Relaxed surfaces of Na3O2H (Pnma)

Miller indices refer to the conventional cell with roughly a = 6.2 Å, b = 8.4 Å, c = 5.8 Å. A slab's termination, or an adsorbate's site, needn't be the most stable one. Unless it was free, the lattice is the bulk crystal's, which may come from another functional.

A (001) slab (8 H, 24 Na and 16 O atoms), relaxed in r2SCAN:
48
Lattice="6.3514 0 0 0 8.3445 0 0 0 25.2712" pbc="T T F"
Na 4.34 4.194 7.449
Na 4.34 8.322 7.449
H 2.46 6.258 7.536
Na 0.635 2.086 7.662
O 3.051 2.086 7.971
O 3.245 6.258 8.096
O 6.288 0.116 8.421
O 6.288 4.056 8.421
H 3.716 2.086 8.673
Na 6.32 6.258 8.826
Na 2.047 0.14 9.204
Na 2.047 4.033 9.204
Na 5.237 0.351 10.394
H 0.494 2.086 10.374
Na 5.237 3.821 10.394
Na 3.614 6.258 10.484
O 6.027 6.258 11.129
O 3.144 4.2 11.184
O 3.144 8.316 11.184
O 0.281 2.086 11.317
Na 2.72 2.086 11.806
Na 1.06 4.462 12.08
H 5.775 6.258 12.061
Na 1.06 8.054 12.08
Na 4.235 4.462 13.192
H 2.599 6.258 13.21
Na 4.235 8.054 13.192
Na 5.895 2.086 13.465
O 3.457 2.086 13.955
O 6.319 4.2 14.087
O 2.851 6.258 14.142
O 6.319 8.316 14.087
Na 0.439 6.258 14.787
Na 2.062 0.351 14.877
H 3.669 2.086 14.897
Na 2.062 3.821 14.877
Na 5.223 0.14 16.067
Na 5.223 4.033 16.067
Na 3.145 6.258 16.445
H 0.54 2.086 16.598
O 3.112 0.116 16.85
O 3.112 4.056 16.85
O 0.069 6.258 17.175
O 6.226 2.086 17.3
Na 3.811 2.086 17.61
H 5.635 6.258 17.735
Na 1.164 4.194 17.822
Na 1.164 8.322 17.822

A (100) slab (8 H, 24 Na and 16 O atoms), relaxed in r2SCAN with the first 20 atoms held:
48
Lattice="5.7501 0 0 0 8.3445 0 0 0 26.5362" pbc="T T F"
H 0.913 2.086 11.162
Na 2.183 6.258 11.242
O 5.725 2.086 11.389
O 2.875 0 11.68
O 2.875 4.172 11.68
O 0.025 6.258 11.972
Na 3.567 2.086 12.119
H 4.837 6.258 12.199
Na 0.892 0.282 12.775
Na 0.892 3.891 12.775
Na 3.767 4.454 13.761
Na 3.767 8.063 13.761
H 1.962 2.086 14.338
Na 0.692 6.258 14.418
O 2.9 2.086 14.565
O 0 0 14.856
O 0 4.172 14.856
O 2.85 6.258 15.147
Na 5.058 2.086 15.294
H 3.788 6.258 15.374
Na 3.9 4.248 7.513
Na 3.9 8.269 7.513
H 2.168 2.086 7.696
O 3.02 2.086 8.149
Na 0.814 6.258 8.134
O 3.011 6.258 8.516
O 0.032 4.244 8.596
O 0.032 8.273 8.596
H 3.937 6.258 8.797
Na 5.252 2.086 8.884
Na 2.01 0.337 9.57
Na 2.01 3.835 9.57
Na 4.871 4.468 10.619
Na 4.871 8.048 10.619
Na 1.996 0.296 15.917
Na 1.996 3.876 15.917
Na 4.885 4.509 16.966
Na 4.885 8.007 16.966
H 1.062 2.086 17.739
Na 2.377 6.258 17.653
O 2.907 0.072 17.94
O 2.907 4.101 17.94
O 0.136 2.086 18.02
Na 3.689 2.086 18.403
O 0.145 6.258 18.388
H 5.043 6.258 18.84
Na 1.024 0.075 19.024
Na 1.024 4.097 19.024

A (101) slab (12 H, 36 Na and 24 O atoms), relaxed in r2SCAN with the first 24 atoms held:
72
Lattice="8.3445 0 0 0 8.5676 0 0 0 27.309" pbc="T T F"
Na 2.086 0.941 11.673
Na 4.454 7.506 11.744
Na 8.063 7.506 11.744
Na 6.258 4.575 12.261
O 0 1.08 12.48
O 4.172 1.08 12.48
O 0 5.364 12.48
O 4.172 5.364 12.48
Na 2.086 6.154 12.699
Na 0.282 3.223 13.216
Na 3.891 3.223 13.216
Na 6.258 1.22 13.287
H 6.258 7.065 13.587
H 2.086 2.013 14.283
O 6.258 3.209 14.397
O 6.258 7.527 14.435
Na 0.282 0.136 14.538
Na 3.891 0.136 14.538
Na 4.454 5.884 14.685
Na 8.063 5.884 14.685
O 2.086 2.811 14.826
O 2.086 7.061 14.788
H 6.258 4.007 14.94
H 2.086 7.522 15.636
Na 2.086 5.913 7.365
Na 4.402 3.609 7.58
Na 8.114 3.609 7.58
Na 6.258 0.791 7.863
O 0.103 5.694 8.206
O 4.069 5.694 8.206
O 4.257 1.543 8.3
O 8.26 1.543 8.3
Na 2.086 1.813 8.625
Na 6.258 5.849 8.821
Na 0.149 7.884 8.829
Na 4.023 7.884 8.829
H 6.258 3.102 9.376
H 2.086 6.791 9.918
O 6.258 7.788 10.011
O 6.258 3.694 10.141
Na 0.318 4.845 10.279
Na 3.854 4.845 10.279
H 6.258 0.102 10.401
Na 4.468 2.057 10.475
Na 8.049 2.057 10.475
O 2.086 3.13 10.54
O 2.086 7.596 10.452
H 2.086 3.581 11.393
Na 2.086 4.825 15.85
Na 4.42 2.793 15.996
Na 8.097 2.793 15.996
Na 6.258 8.463 16.484
O 0.022 0.639 16.725
O 4.15 0.639 16.725
O 4.204 4.939 16.741
O 8.313 4.939 16.741
Na 2.086 1.404 17.067
Na 6.258 5.227 17.564
Na 0.284 7.09 17.654
Na 3.888 7.09 17.654
H 6.258 2.926 17.953
H 2.086 5.698 17.976
O 6.258 7.648 18.702
Na 4.729 1.145 18.798
Na 7.788 1.145 18.798
Na 0.537 4.223 18.825
Na 3.636 4.223 18.825
O 6.258 2.937 18.919
O 2.086 6.08 18.865
O 2.086 2.5 19.132
H 6.258 7.236 19.571
H 2.086 2.15 20.027
